Relaxed structures: P63/mmc MgMoN2(10-10) on I-42d AgInS2(103)

2 cells of MgMoN2(10-10) on 1 of AgInS2(103), with [1-210] along [010]; the film is strained by +1.1% and −0.5% in the plane and −0.1% along its normal. The learned potential PET-MAD placed the film on the substrate, for up to three pairs of terminations. DFT then relaxed up to 6 Å on each side of the interface, with the rest of the substrate held and the rest of the film rigid, and the same atoms of each slab alone.

The interface (14 Ag, 14 In, 36 Mg, 36 Mo, 72 N and 28 S atoms), relaxed in r2SCAN+rVV10:
200
Lattice="5.8769 0 0 -2.9384 10.4511 0 0 0 60.48" pbc="T T F"
S 1.687 5.009 7.297
S 1.336 1.138 8.351
In 0.487 3.474 8.538
Ag 2.468 5.723 9.473
S -1.583 7.694 9.456
In -2.632 9.854 9.658
S 4.49 3.738 10.114
Ag 2.836 1.82 10.294
S 1.237 10.121 10.991
In -0.026 7.966 11.327
S 1.448 6.047 11.757
In -0.034 4.077 12.138
S 1.491 2.157 12.519
Ag 0.004 0.099 12.847
S -1.409 8.562 13.32
Ag 2.938 6.568 13.715
S 4.408 4.524 14.077
In 2.938 2.582 14.504
S 4.347 0.589 14.899
In 0 9.047 15.293
S 1.469 7.104 15.72
Ag 0 5.061 16.082
S 1.529 3.067 16.477
Ag 0 1.074 16.872
S -1.469 9.482 17.234
In 2.938 7.539 17.661
S -1.529 5.546 18.056
In 2.938 3.553 18.45
S 4.408 1.61 18.877
Ag 0 10.018 19.239
S 1.529 8.024 19.634
Ag 0 6.031 20.029
S 1.469 3.987 20.391
In 0 2.045 20.818
S 1.409 0.052 21.212
In 2.938 8.51 21.607
S -1.469 6.567 22.034
Ag 2.938 4.523 22.396
S 4.468 2.53 22.791
Ag 2.938 0.537 23.185
S 1.469 8.944 23.548
In 0 7.002 23.975
S 1.317 4.948 24.324
In -0.03 2.925 24.787
S 1.475 1.032 25.232
S -1.562 7.624 25.731
Ag 2.667 9.665 25.767
Ag 3.223 5.356 25.85
S 4.47 3.389 26.799
In 2.823 1.524 27.276
S 1.033 9.805 27.681
In -0.551 7.628 27.985
S 2.167 6.089 28.154
Ag 0.561 4.112 28.269
Ag -0.113 0.467 28.772
S 1.583 2.013 29.35
Mo 3.672 6.403 30.125
Mo 0.788 6.388 30.151
N -0.712 5.144 30.872
N 2.249 7.691 30.905
N 2.257 5.128 30.958
N -0.699 7.652 30.97
Mg 0.796 3.658 31.577
Mg 3.713 3.718 31.661
Mg -2.156 9.073 31.669
Mg 0.777 9.075 31.658
N -0.688 2.47 32.533
N 2.248 10.326 32.537
N 2.257 2.467 32.576
Mo -0.695 6.386 32.589
Mo 2.243 6.398 32.595
N -0.688 10.325 32.552
Mo 0.784 1.171 33.3
Mo 3.717 1.173 33.298
N 0.778 5.119 33.395
N 3.713 5.119 33.402
N 0.778 7.671 33.401
N 3.715 7.67 33.404
Mg -0.685 3.768 34.177
Mg 2.244 3.774 34.19
Mg -0.689 9.02 34.19
Mg 2.247 9.025 34.187
N 0.778 2.436 35.029
N 3.721 2.436 35.031
N -2.159 10.354 35.029
N 0.781 10.354 35.029
Mo 0.778 6.396 35.062
Mo 3.717 6.395 35.063
Mo 2.249 1.169 35.865
Mo 5.188 1.169 35.865
N -0.69 5.111 35.89
N 2.248 5.112 35.891
N -0.691 7.679 35.891
N 2.248 7.679 35.891
Mg 0.78 3.783 36.711
Mg 3.719 3.783 36.711
Mg -2.16 9.007 36.712
Mg 0.778 9.007 36.712
N -0.689 2.454 37.547
N 2.25 2.454 37.547
Mo -0.69 6.395 37.55
Mo 2.248 6.395 37.55
N -0.691 10.337 37.55
N 2.247 10.337 37.55
Mo 0.779 1.169 38.389
Mo 3.718 1.169 38.389
N 0.78 5.111 38.388
N 3.718 5.111 38.388
N -2.159 7.679 38.391
N 0.779 7.679 38.391
Mg -0.689 3.783 39.226
Mg 2.249 3.783 39.226
Mg -0.691 9.007 39.227
Mg 2.247 9.007 39.227
N 0.781 2.454 40.062
N 3.719 2.454 40.062
Mo 0.779 6.395 40.065
Mo 3.718 6.395 40.065
N -2.161 10.337 40.065
N 0.778 10.337 40.065
Mo 2.248 1.169 40.903
Mo 5.187 1.169 40.903
N -0.69 5.111 40.903
N 2.249 5.111 40.903
N -0.69 7.679 40.906
N 2.248 7.679 40.906
Mg 0.78 3.783 41.741
Mg 3.719 3.783 41.741
Mg -2.16 9.007 41.742
Mg 0.778 9.007 41.742
N -0.689 2.454 42.577
N 2.25 2.454 42.577
Mo -0.69 6.395 42.58
Mo 2.248 6.395 42.58
N -0.691 10.337 42.58
N 2.247 10.337 42.58
Mo 0.779 1.169 43.418
Mo 3.718 1.169 43.418
N 0.78 5.111 43.418
N 3.718 5.111 43.418
N -2.159 7.679 43.421
N 0.779 7.679 43.421
Mg -0.689 3.783 44.256
Mg 2.249 3.783 44.256
Mg -0.691 9.007 44.257
Mg 2.247 9.007 44.257
N 0.781 2.454 45.092
N 3.719 2.454 45.092
Mo 0.779 6.395 45.095
Mo 3.718 6.395 45.095
N -2.161 10.337 45.095
N 0.778 10.337 45.095
Mo 2.248 1.169 45.933
Mo 5.187 1.169 45.933
N -0.69 5.111 45.933
N 2.249 5.111 45.933
N -0.69 7.679 45.936
N 2.248 7.679 45.936
Mg 0.78 3.783 46.771
Mg 3.719 3.783 46.771
Mg -2.16 9.007 46.772
Mg 0.778 9.007 46.772
N -0.689 2.454 47.607
N 2.25 2.454 47.607
Mo -0.69 6.395 47.61
Mo 2.248 6.395 47.61
N -0.691 10.337 47.61
N 2.247 10.337 47.61
Mo 0.78 1.169 48.426
Mo 3.719 1.169 48.426
N 0.781 5.133 48.436
N 3.719 5.133 48.436
N 0.78 7.659 48.438
N 3.718 7.659 48.438
Mg -0.689 3.804 49.28
Mg 2.249 3.804 49.28
Mg -0.69 8.987 49.28
Mg 2.249 8.987 49.28
N 0.779 2.448 50.084
N 3.718 2.448 50.084
N -2.16 10.342 50.084
N 0.778 10.342 50.084
Mo 0.782 6.395 50.175
Mo 3.721 6.395 50.175
Mo 2.248 1.169 50.896
Mo 5.187 1.169 50.896
N -0.691 5.1 50.945
N 2.247 5.1 50.945
N -0.691 7.689 50.945
N 2.247 7.689 50.945
Mg 0.778 3.843 51.788
Mg 3.717 3.843 51.788
Mg -2.16 8.949 51.787
Mg 0.779 8.949 51.787
N -0.691 2.47 52.613
N 2.247 2.47 52.613
N -0.692 10.319 52.615
N 2.247 10.319 52.615
Mo 0.775 1.169 53.231
Mo 3.714 1.169 53.231

The strained slab of P63/mmc MgMoN2(10-10) alone (36 Mg, 36 Mo and 72 N atoms), relaxed in r2SCAN+rVV10:
144
Lattice="5.8769 0 0 -2.9384 10.4511 0 0 0 36" pbc="T T F"
Mo 0.784 6.413 6.429
Mo 3.722 6.413 6.429
N -0.685 5.135 7.128
N 2.253 5.135 7.128
N -0.686 7.691 7.129
N 2.253 7.691 7.129
Mg 0.784 3.758 7.953
Mg 3.722 3.758 7.953
Mg -2.155 9.068 7.954
Mg 0.784 9.068 7.954
N -0.685 2.493 8.795
N 2.253 2.493 8.795
Mo -0.685 6.413 8.824
Mo 2.253 6.413 8.824
N -0.686 10.333 8.795
N 2.253 10.333 8.795
Mo 0.784 1.187 9.552
Mo 3.722 1.187 9.552
N 0.784 5.146 9.644
N 3.722 5.146 9.644
N -2.155 7.68 9.644
N 0.784 7.68 9.644
Mg -0.685 3.784 10.454
Mg 2.253 3.784 10.454
Mg -0.686 9.042 10.454
Mg 2.253 9.042 10.454
N 0.784 2.455 11.278
N 3.722 2.455 11.278
Mo 0.784 6.413 11.311
Mo 3.722 6.413 11.311
N -2.155 10.37 11.279
N 0.784 10.37 11.279
Mo 2.253 1.187 12.117
Mo 5.191 1.187 12.117
N -0.685 5.129 12.138
N 2.253 5.129 12.138
N -0.686 7.697 12.138
N 2.253 7.697 12.138
Mg 0.785 3.801 12.964
Mg 3.723 3.801 12.964
Mg -2.156 9.025 12.965
Mg 0.783 9.025 12.965
N -0.684 2.472 13.8
N 2.254 2.472 13.8
Mo -0.685 6.413 13.803
Mo 2.253 6.413 13.803
N -0.687 10.354 13.803
N 2.252 10.354 13.803
Mo 0.784 1.188 14.642
Mo 3.722 1.188 14.642
N 0.784 5.129 14.641
N 3.723 5.129 14.641
N -2.155 7.697 14.644
N 0.784 7.697 14.644
Mg -0.684 3.801 15.479
Mg 2.254 3.801 15.479
Mg -0.686 9.025 15.48
Mg 2.252 9.025 15.48
N 0.785 2.472 16.315
N 3.724 2.472 16.315
Mo 0.784 6.413 16.318
Mo 3.722 6.413 16.318
N -2.156 10.354 16.318
N 0.782 10.354 16.318
Mo 2.253 1.188 17.156
Mo 5.191 1.188 17.156
N -0.685 5.129 17.156
N 2.253 5.129 17.156
N -0.686 7.697 17.159
N 2.253 7.697 17.159
Mg 0.785 3.801 17.994
Mg 3.723 3.801 17.994
Mg -2.156 9.025 17.995
Mg 0.783 9.025 17.995
N -0.684 2.472 18.83
N 2.254 2.472 18.83
Mo -0.685 6.413 18.833
Mo 2.253 6.413 18.833
N -0.687 10.354 18.833
N 2.252 10.354 18.833
Mo 0.784 1.188 19.671
Mo 3.722 1.188 19.671
N 0.784 5.129 19.671
N 3.723 5.129 19.671
N -2.155 7.697 19.674
N 0.784 7.697 19.674
Mg -0.684 3.801 20.509
Mg 2.254 3.801 20.509
Mg -0.686 9.025 20.51
Mg 2.252 9.025 20.51
N 0.785 2.472 21.345
N 3.724 2.472 21.345
Mo 0.784 6.413 21.348
Mo 3.722 6.413 21.348
N -2.156 10.354 21.348
N 0.782 10.354 21.348
Mo 2.253 1.188 22.186
Mo 5.191 1.188 22.186
N -0.685 5.129 22.186
N 2.253 5.129 22.186
N -0.686 7.697 22.189
N 2.253 7.697 22.189
Mg 0.785 3.801 23.023
Mg 3.723 3.801 23.023
Mg -2.156 9.025 23.025
Mg 0.783 9.025 23.025
N -0.684 2.472 23.859
N 2.254 2.472 23.859
Mo -0.685 6.413 23.863
Mo 2.253 6.413 23.863
N -0.687 10.354 23.863
N 2.252 10.354 23.863
Mo 0.785 1.187 24.679
Mo 3.723 1.187 24.679
N 0.785 5.151 24.689
N 3.724 5.151 24.689
N -2.154 7.677 24.691
N 0.785 7.677 24.691
Mg -0.685 3.822 25.533
Mg 2.254 3.822 25.533
Mg -0.685 9.005 25.533
Mg 2.253 9.005 25.533
N 0.784 2.466 26.337
N 3.722 2.466 26.337
N -2.155 10.36 26.337
N 0.783 10.36 26.337
Mo 0.787 6.413 26.427
Mo 3.725 6.413 26.427
Mo 2.253 1.187 27.149
Mo 5.191 1.187 27.149
N -0.687 5.118 27.197
N 2.252 5.118 27.197
N -0.687 7.707 27.198
N 2.252 7.707 27.198
Mg 0.783 3.861 28.041
Mg 3.721 3.861 28.041
Mg -2.155 8.967 28.04
Mg 0.783 8.967 28.04
N -0.686 2.488 28.866
N 2.252 2.488 28.866
N -0.687 10.337 28.868
N 2.251 10.337 28.868
Mo 0.78 1.187 29.484
Mo 3.719 1.187 29.484

The interface (14 Ag, 14 In, 36 Mg, 36 Mo, 72 N and 28 S atoms), relaxed in r2SCAN+rVV10:
200
Lattice="5.8769 0 0 -2.9384 10.4511 0 0 0 60.48" pbc="T T F"
S 4.721 3.719 7.429
S 1.547 10.015 7.925
Ag 3.026 5.101 8.282
Ag 3.476 1.804 8.49
In 0.421 8.437 9.234
S 1.297 6.155 9.517
In -0.067 4.017 9.555
S 1.451 2.081 10.03
Ag 5.552 0.11 10.138
S -1.445 8.672 10.803
Ag 3.158 6.532 11.323
S 4.449 4.409 11.616
In 2.888 2.525 11.995
S 4.377 0.564 12.37
In 0 9.047 12.803
S 1.469 7.104 13.23
Ag 0 5.061 13.592
S 1.529 3.067 13.987
Ag 0 1.074 14.382
S -1.469 9.482 14.744
In 2.938 7.539 15.171
S -1.529 5.546 15.566
In 2.938 3.553 15.96
S 4.408 1.61 16.387
Ag 0 10.018 16.749
S 1.529 8.024 17.144
Ag 0 6.031 17.538
S 1.469 3.987 17.901
In 0 2.045 18.328
S 1.409 0.052 18.722
In 2.938 8.51 19.117
S -1.469 6.567 19.544
Ag 2.938 4.523 19.906
S 4.468 2.53 20.301
Ag 2.938 0.537 20.695
S 1.469 8.944 21.058
In 0 7.002 21.485
S 1.409 5.009 21.879
In 0 3.016 22.274
S 1.469 1.073 22.701
Ag 2.938 9.48 23.063
S -1.409 7.487 23.458
Ag 2.983 5.441 23.806
S 4.448 3.441 24.247
In 2.991 1.457 24.604
S 1.461 9.958 25.08
In -0.116 8.076 25.498
S 1.559 6.251 25.744
Ag 0.54 4.012 25.811
S 1.535 1.853 26.558
Ag 2.758 10.334 27.288
S -1.399 8.461 27.561
In 2.879 6.567 27.84
S -1.04 4.585 27.91
In 3.169 2.515 28.289
S 4.433 0.694 29.289
Mo -0.051 4.775 30.007
Mo 2.928 4.782 29.991
N 1.395 3.501 30.742
N -1.445 6.06 30.739
N 4.407 3.529 30.788
N 1.415 6.017 30.782
Mg -0.072 1.886 31.203
Mg 2.936 2.03 31.452
Mg 2.921 7.432 31.513
Mg -0.012 7.47 31.483
N 1.439 0.823 32.372
N 4.386 0.818 32.449
Mo 1.443 4.753 32.436
Mo 4.392 4.775 32.446
N -1.488 8.69 32.388
N 1.455 8.689 32.402
Mo -0.018 9.986 33.145
Mo 2.916 9.993 33.148
N 2.923 3.487 33.24
N 2.921 6.04 33.25
N -0.026 3.507 33.261
N -0.018 6.047 33.253
Mg 1.435 2.143 33.987
Mg 4.399 2.153 34.017
Mg -1.486 7.393 34.031
Mg 1.45 7.386 34.034
N -0.016 0.804 34.88
N 2.914 0.805 34.875
Mo -0.019 4.772 34.911
Mo 2.918 4.764 34.908
N -0.02 8.725 34.881
N 2.92 8.726 34.88
N 1.45 3.483 35.737
N 4.388 3.485 35.739
N -1.491 6.051 35.741
N 1.452 6.051 35.742
Mo -1.488 9.992 35.712
Mo 1.449 9.993 35.711
Mg -0.018 2.155 36.557
Mg 2.92 2.155 36.557
Mg -0.02 7.379 36.558
Mg 2.918 7.379 36.558
N 1.451 0.826 37.393
N 4.39 0.826 37.393
Mo 1.45 4.767 37.396
Mo 4.388 4.767 37.396
N -1.49 8.708 37.396
N 1.449 8.708 37.396
N -0.019 3.483 38.234
N 2.92 3.483 38.234
N -0.02 6.051 38.237
N 2.919 6.051 38.237
Mo -0.019 9.992 38.234
Mo 2.919 9.992 38.234
Mg 1.451 2.155 39.072
Mg 4.389 2.155 39.072
Mg -1.49 7.379 39.073
Mg 1.449 7.379 39.073
N -0.018 0.826 39.908
N 2.921 0.826 39.908
Mo -0.019 4.767 39.911
Mo 2.919 4.767 39.911
N -0.021 8.708 39.911
N 2.918 8.708 39.911
N 1.45 3.483 40.749
N 4.389 3.483 40.749
Mo -1.489 9.992 40.749
Mo 1.45 9.992 40.749
N -1.489 6.051 40.752
N 1.45 6.051 40.752
Mg -0.018 2.155 41.587
Mg 2.92 2.155 41.587
Mg -0.02 7.379 41.588
Mg 2.918 7.379 41.588
N 1.451 0.826 42.423
N 4.39 0.826 42.423
Mo 1.45 4.767 42.426
Mo 4.388 4.767 42.426
N -1.49 8.708 42.426
N 1.449 8.708 42.426
N -0.019 3.483 43.264
N 2.92 3.483 43.264
N -0.02 6.051 43.267
N 2.919 6.051 43.267
Mo -0.019 9.992 43.264
Mo 2.919 9.992 43.264
Mg 1.451 2.155 44.102
Mg 4.389 2.155 44.102
Mg -1.49 7.379 44.103
Mg 1.449 7.379 44.103
N -0.018 0.826 44.938
N 2.921 0.826 44.938
Mo -0.019 4.767 44.941
Mo 2.919 4.767 44.941
N -0.021 8.708 44.941
N 2.918 8.708 44.941
N 1.45 3.483 45.779
N 4.389 3.483 45.779
N -1.489 6.051 45.782
N 1.45 6.051 45.782
Mo -1.489 9.992 45.779
Mo 1.45 9.992 45.779
Mg -0.018 2.155 46.617
Mg 2.92 2.155 46.617
Mg -0.02 7.379 46.618
Mg 2.918 7.379 46.618
N 1.451 0.826 47.453
N 4.39 0.826 47.453
Mo 1.45 4.767 47.456
Mo 4.388 4.767 47.456
N -1.49 8.708 47.456
N 1.449 8.708 47.456
N -0.018 3.504 48.282
N 2.921 3.504 48.282
N -0.018 6.03 48.284
N 2.92 6.03 48.284
Mo -0.018 9.992 48.272
Mo 2.92 9.992 48.272
Mg 1.451 2.176 49.126
Mg 4.389 2.176 49.126
Mg -1.488 7.358 49.126
Mg 1.45 7.358 49.126
N -0.019 0.819 49.93
N 2.919 0.819 49.93
N -0.02 8.714 49.93
N 2.918 8.714 49.93
Mo -0.016 4.767 50.02
Mo 2.922 4.767 50.02
Mo -1.488 9.992 50.742
Mo 1.45 9.992 50.742
N 1.449 3.471 50.79
N 4.387 3.471 50.79
N -1.49 6.061 50.791
N 1.449 6.061 50.791
Mg -0.02 2.215 51.634
Mg 2.918 2.215 51.634
Mg -0.02 7.321 51.633
Mg 2.918 7.321 51.633
N 1.449 0.841 52.459
N 4.387 0.841 52.459
N -1.49 8.691 52.461
N 1.448 8.691 52.461
Mo -0.023 9.992 53.077
Mo 2.915 9.992 53.077
